Relaxed surfaces of Pd8Ge (I4/mmm)

Miller indices refer to the conventional cell with roughly a = 8.3 Å, c = 4.0 Å. A slab's termination, or an adsorbate's site, needn't be the most stable one. Unless it was free, the lattice is the bulk crystal's, which may come from another functional.

A (301) slab with S added as an adsorbate (4 Ge, 32 Pd and 1 S atoms), relaxed in RPBE with the first 18 atoms held:
37
Lattice="8.3722 0 0 4.1861 7.3327 0 0 0 21.1975" pbc="T T F"
Pd 1.428 0.72 5.905
Pd 6.944 0.72 5.905
Pd 2.816 3.151 5.898
Pd 5.556 3.151 5.898
Pd 8.372 3.173 5.926
Pd 6.995 5.65 5.873
Pd 9.749 5.65 5.873
Pd 4.186 5.564 6.025
Ge 4.186 0.659 6.089
Pd 2.81 1.601 8.174
Pd 5.562 1.601 8.174
Pd 8.372 1.577 8.249
Ge 4.186 3.996 8.191
Pd 6.931 4.034 8.191
Pd 9.813 4.034 8.191
Pd 5.562 6.48 8.243
Pd 8.372 6.478 8.189
Pd 11.183 6.48 8.243
Ge 8.372 0.031 10.457
Pd 1.387 2.422 10.506
Pd 6.985 2.422 10.506
Pd 4.186 2.456 10.47
Pd 2.799 4.885 10.474
Pd 5.573 4.885 10.474
Pd 8.372 4.871 10.55
Pd 6.937 7.327 10.512
Pd 9.807 7.327 10.512
Ge 8.372 3.214 12.56
Pd 4.186 5.825 12.647
Pd 1.358 0.912 12.82
Pd 7.014 0.912 12.82
Pd 4.186 0.954 12.81
Pd 2.758 3.341 12.795
Pd 5.615 3.341 12.795
Pd 6.953 5.723 12.891
Pd 9.791 5.723 12.891
S 8.372 6.692 14.383

A (301) slab with S added as an adsorbate (4 Ge, 32 Pd and 1 S atoms), relaxed in RPBE with the first 18 atoms held:
37
Lattice="8.3722 0 0 4.1861 7.3327 0 0 0 21.1975" pbc="T T F"
Pd 1.428 0.72 5.905
Pd 6.944 0.72 5.905
Pd 2.816 3.151 5.898
Pd 5.556 3.151 5.898
Pd 8.372 3.173 5.926
Pd 6.995 5.65 5.873
Pd 9.749 5.65 5.873
Pd 4.186 5.564 6.025
Ge 4.186 0.659 6.089
Pd 2.81 1.601 8.174
Pd 5.562 1.601 8.174
Pd 8.372 1.577 8.249
Ge 4.186 3.996 8.191
Pd 6.931 4.034 8.191
Pd 9.813 4.034 8.191
Pd 5.562 6.48 8.243
Pd 8.372 6.478 8.189
Pd 11.183 6.48 8.243
Pd 4.186 2.441 10.442
Ge 8.372 0.038 10.505
Pd 6.99 2.445 10.527
Pd 9.754 2.445 10.527
Pd 2.807 4.875 10.464
Pd 5.565 4.875 10.464
Pd 8.372 4.887 10.491
Pd 6.941 7.328 10.502
Pd 9.804 7.328 10.502
Ge 8.372 3.377 12.59
Pd 4.186 5.804 12.675
Pd 4.186 0.767 12.817
Pd 1.358 0.863 12.789
Pd 7.014 0.863 12.789
Pd 6.989 5.69 12.81
Pd 9.756 5.69 12.81
Pd 2.723 3.316 12.863
Pd 5.65 3.316 12.863
S 4.186 2.409 14.348

A (301) slab with S added as an adsorbate (4 Ge, 32 Pd and 1 S atoms), relaxed in RPBE with the first 18 atoms held:
37
Lattice="8.3722 0 0 4.1861 7.3327 0 0 0 21.1975" pbc="T T F"
Pd 1.428 0.72 5.905
Pd 6.944 0.72 5.905
Pd 2.816 3.151 5.898
Pd 5.556 3.151 5.898
Pd 8.372 3.173 5.926
Pd 6.995 5.65 5.873
Pd 9.749 5.65 5.873
Pd 4.186 5.564 6.025
Ge 4.186 0.659 6.089
Pd 2.81 1.601 8.174
Pd 5.562 1.601 8.174
Pd 8.372 1.577 8.249
Ge 4.186 3.996 8.191
Pd 6.931 4.034 8.191
Pd 9.813 4.034 8.191
Pd 5.562 6.48 8.243
Pd 8.372 6.478 8.189
Pd 11.183 6.48 8.243
Ge 8.372 0.013 10.383
Pd 4.186 2.459 10.443
Pd 2.738 0.011 10.532
Pd 5.634 0.011 10.532
Pd 2.815 4.891 10.472
Pd 5.558 4.891 10.472
Pd 8.372 4.897 10.485
Pd 6.999 2.41 10.554
Pd 9.745 2.41 10.554
Ge 8.372 3.419 12.579
Pd 4.186 5.736 12.736
Pd 4.186 0.863 12.779
Pd 2.763 3.306 12.786
Pd 5.609 3.306 12.786
Pd 7.01 5.706 12.823
Pd 9.735 5.706 12.823
Pd 1.389 0.921 12.956
Pd 6.984 0.921 12.956
S 4.186 7.197 14.457

A (301) slab (5 Ge and 40 Pd atoms), relaxed in r2SCAN:
45
Lattice="8.2301 0 0 4.1151 7.1952 0 0 0 23.3219" pbc="T T F"
Pd 1.401 0.726 7.148
Pd 6.829 0.726 7.148
Pd 6.877 5.556 7.129
Pd 9.583 5.556 7.129
Pd 2.769 3.112 7.154
Pd 5.461 3.112 7.154
Pd 8.23 3.128 7.188
Pd 4.115 5.49 7.217
Ge 4.115 0.638 7.364
Ge 4.115 3.95 9.344
Pd 2.758 1.566 9.385
Pd 5.472 1.566 9.385
Pd 6.818 3.953 9.414
Pd 9.642 3.953 9.414
Pd 8.23 6.33 9.422
Pd 5.462 6.353 9.434
Pd 10.999 6.353 9.434
Pd 8.23 1.538 9.464
Pd 4.115 2.429 11.597
Pd 2.766 4.809 11.626
Pd 5.464 4.809 11.626
Ge 0 0 11.661
Pd 2.721 0 11.661
Pd 5.509 0 11.661
Pd 6.881 2.386 11.696
Pd 9.579 2.386 11.696
Pd 8.23 4.766 11.725
Pd 1.346 0.842 13.888
Pd 6.884 0.842 13.888
Pd 4.115 0.865 13.9
Pd 2.703 3.242 13.908
Pd 5.527 3.242 13.908
Pd 6.873 5.629 13.937
Pd 9.587 5.629 13.937
Pd 4.115 5.657 13.858
Ge 8.23 3.246 13.978
Ge 8.23 6.557 15.958
Pd 8.23 1.705 16.104
Pd 4.115 4.067 16.134
Pd 2.762 1.64 16.193
Pd 5.468 1.64 16.193
Pd 6.884 4.083 16.167
Pd 9.576 4.083 16.167
Pd 5.516 6.469 16.174
Pd 10.944 6.469 16.174

A (110) slab (3 Ge and 24 Pd atoms), relaxed in r2SCAN with the first 9 atoms held:
27
Lattice="3.9349 0 0 1.9674 5.8196 0 0 0 29.8309" pbc="T T F"
Ge 1.967 0 12.96
Pd 3.935 1.908 12.96
Pd 1.967 3.912 12.96
Pd 0 0 14.867
Pd 1.967 1.923 14.882
Pd 3.935 3.897 14.882
Pd 1.967 0 16.871
Pd 3.935 1.923 16.857
Pd 1.967 3.897 16.857
Pd 1.967 1.663 7.016
Pd 3.935 4.156 7.016
Ge 0 0 7.362
Pd 3.935 1.967 8.976
Pd 1.967 3.852 8.976
Pd 1.967 0 9.136
Pd 1.967 1.937 11.033
Pd 3.935 3.882 11.033
Pd 0 0 11.057
Ge 0 0 18.786
Pd 1.967 1.905 18.772
Pd 3.935 3.915 18.772
Pd 1.967 0 20.685
Pd 3.935 1.906 20.667
Pd 1.967 3.913 20.667
Pd 1.967 1.944 22.6
Pd 3.935 3.875 22.6
Pd 0 0 22.669

A (411) slab (12 Ge and 96 Pd atoms), relaxed in r2SCAN:
108
Lattice="8.2888 0 0 2.568 18.0632 0 0 0 24.9902" pbc="T T F"
Pd 1.246 4.717 7.269
Pd 4.328 5.076 7.411
Ge 6.98 4.52 7.556
Pd 8.306 2.381 7.829
Pd 5.539 2.48 7.836
Pd 9.541 11.473 7.797
Pd 2.789 2.487 7.858
Pd 4.048 11.438 7.851
Pd 6.782 11.389 7.85
Pd 5.396 9.057 8.232
Pd 2.666 9.162 8.238
Pd 1.42 0.052 8.41
Pd 4.148 0.139 8.382
Pd 8.24 9.112 8.351
Pd 6.957 0.126 8.469
Pd 6.823 6.746 8.705
Pd 1.436 6.89 8.862
Pd 2.579 15.887 8.893
Pd 8.061 15.913 8.887
Ge 4.104 6.964 8.988
Ge 5.408 15.928 9.097
Pd 3.987 13.643 9.422
Pd 6.689 13.643 9.38
Pd 9.47 13.614 9.448
Pd 2.794 4.575 9.615
Pd 5.552 4.522 9.696
Pd 8.33 4.559 9.673
Pd 2.586 11.29 10.12
Pd 1.384 2.212 10.205
Pd 5.409 11.309 10.202
Pd 8.12 11.263 10.162
Pd 6.922 2.211 10.269
Pd 4.173 2.251 10.255
Pd 6.747 8.949 10.579
Pd 3.968 8.985 10.594
Ge 9.542 8.968 10.584
Ge 2.599 18.002 10.721
Pd 5.335 18.012 10.755
Pd 8.101 18.017 10.77
Pd 8.245 6.749 11.244
Pd 2.715 6.676 11.286
Pd 5.441 6.678 11.261
Pd 6.71 15.709 11.291
Pd 3.947 15.758 11.251
Pd 9.503 15.76 11.281
Pd 8.081 13.434 11.848
Pd 5.318 13.436 11.921
Pd 2.584 13.471 11.887
Pd 6.903 4.386 12.04
Pd 4.146 4.343 12.093
Pd 1.41 4.405 12.067
Pd 9.489 11.169 12.432
Ge 5.518 2.078 12.521
Pd 8.302 2.09 12.537
Pd 3.956 11.167 12.453
Ge 6.74 11.179 12.469
Pd 2.769 2.088 12.558
Pd 2.559 8.852 12.923
Pd 5.355 8.871 12.95
Pd 8.112 8.914 12.897
Pd 3.953 17.85 13.103
Pd 6.745 17.886 13.142
Pd 9.508 17.884 13.069
Pd 4.012 6.508 13.747
Pd 1.254 6.581 13.704
Pd 6.817 6.579 13.729
Pd 2.59 15.562 13.739
Pd 5.323 15.56 13.709
Pd 8.115 15.612 13.699
Pd 6.725 13.303 14.22
Pd 9.491 13.308 14.236
Ge 3.938 13.318 14.269
Ge 2.716 4.289 14.407
Pd 5.511 4.308 14.411
Pd 8.29 4.272 14.396
Pd 5.336 11.046 14.721
Pd 8.085 11.006 14.735
Pd 6.848 1.948 14.789
Pd 4.138 1.994 14.828
Pd 2.585 11.045 14.786
Pd 1.383 1.966 14.87
Pd 3.928 8.698 15.317
Pd 6.705 8.735 15.294
Pd 9.464 8.682 15.375
Pd 5.355 17.706 15.543
Pd 2.55 17.677 15.568
Pd 8.137 17.677 15.61
Ge 9.418 15.393 15.893
Ge 8.154 6.293 16.002
Pd 2.533 6.367 16.128
Pd 3.958 15.433 16.098
Pd 6.765 15.407 16.103
Pd 5.435 6.511 16.285
Pd 5.3 13.131 16.521
Pd 4.018 4.145 16.639
Pd 8.11 13.118 16.608
Pd 2.549 13.205 16.58
Pd 1.302 4.095 16.752
Pd 6.862 4.2 16.758
Pd 8.21 1.819 17.139
Pd 5.475 1.868 17.14
Pd 9.469 10.769 17.132
Pd 2.717 1.784 17.193
Pd 6.719 10.777 17.154
Pd 3.952 10.876 17.162
Ge 5.278 8.737 17.434
Pd 7.93 8.181 17.579
Pd 2.723 8.54 17.721

A (100) slab (6 Ge and 48 Pd atoms), relaxed in r2SCAN with the first 24 atoms held:
54
Lattice="7.8697 0 0 0 8.2301 0 0 0 26.6252" pbc="T T F"
Pd 1.967 1.396 11.255
Pd 5.902 1.396 11.255
Ge 1.967 4.115 11.255
Ge 5.902 4.115 11.255
Pd 1.967 6.834 11.255
Pd 5.902 6.834 11.255
Pd 0 2.766 12.604
Pd 3.935 2.766 12.604
Pd 0 5.464 12.604
Pd 3.935 5.464 12.604
Pd 0 0 12.651
Pd 3.935 0 12.651
Pd 1.967 1.349 14.021
Pd 5.902 1.349 14.021
Pd 1.967 4.115 13.974
Pd 5.902 4.115 13.974
Pd 1.967 6.881 14.021
Pd 5.902 6.881 14.021
Ge 0 0 15.37
Ge 3.935 0 15.37
Pd 0 2.719 15.37
Pd 3.935 2.719 15.37
Pd 0 5.511 15.37
Pd 3.935 5.511 15.37
Pd 7.867 2.668 7.225
Pd 7.867 5.562 7.225
Ge 7.866 0 7.519
Pd 1.987 1.353 8.468
Pd 5.881 1.354 8.47
Pd 1.987 6.877 8.468
Pd 5.881 6.876 8.47
Pd 1.966 4.115 8.58
Pd 5.903 4.115 8.581
Pd 3.933 0 9.816
Pd 0.001 0 9.939
Pd 0 2.769 9.932
Pd 3.935 2.756 9.85
Pd 0 5.461 9.932
Pd 3.935 5.474 9.85
Pd 1.967 1.346 16.694
Pd 1.967 4.115 16.686
Pd 1.967 6.884 16.694
Pd 5.902 1.359 16.775
Pd 5.904 4.115 16.809
Pd 5.902 6.871 16.775
Pd 0.002 0 18.045
Pd 3.935 0 18.044
Pd 3.957 2.761 18.155
Pd 7.851 2.762 18.157
Pd 3.957 5.469 18.155
Pd 7.851 5.468 18.157
Ge 1.971 4.115 19.106
Pd 1.97 1.447 19.4
Pd 1.97 6.783 19.4
